Relaxed crystal structures

CuHgAuSiS4 (I-4), relaxed in r2SCAN:
{"group": "I-4", "cell": {"a": 5.579, "c": 10.537}, "sites": [["Au", "2a", 0, 0, 0], ["Cu", "2b", 0, 0, 0.5], ["Hg", "2c", 0, 0.5, 0.25], ["Si", "2d", 0, 0.5, 0.75], ["S", "8g", 0.1994, 0.2676, 0.6263]]}

AgCuCdSnS4 (I-4), relaxed in r2SCAN:
{"group": "I-4", "cell": {"a": 5.721, "c": 11.136}, "sites": [["Ag", "2a", 0, 0, 0], ["Cu", "2b", 0, 0, 0.5], ["Cd", "2c", 0, 0.5, 0.25], ["Sn", "2d", 0, 0.5, 0.75], ["S", "8g", 0.2215, 0.2411, 0.619]]}
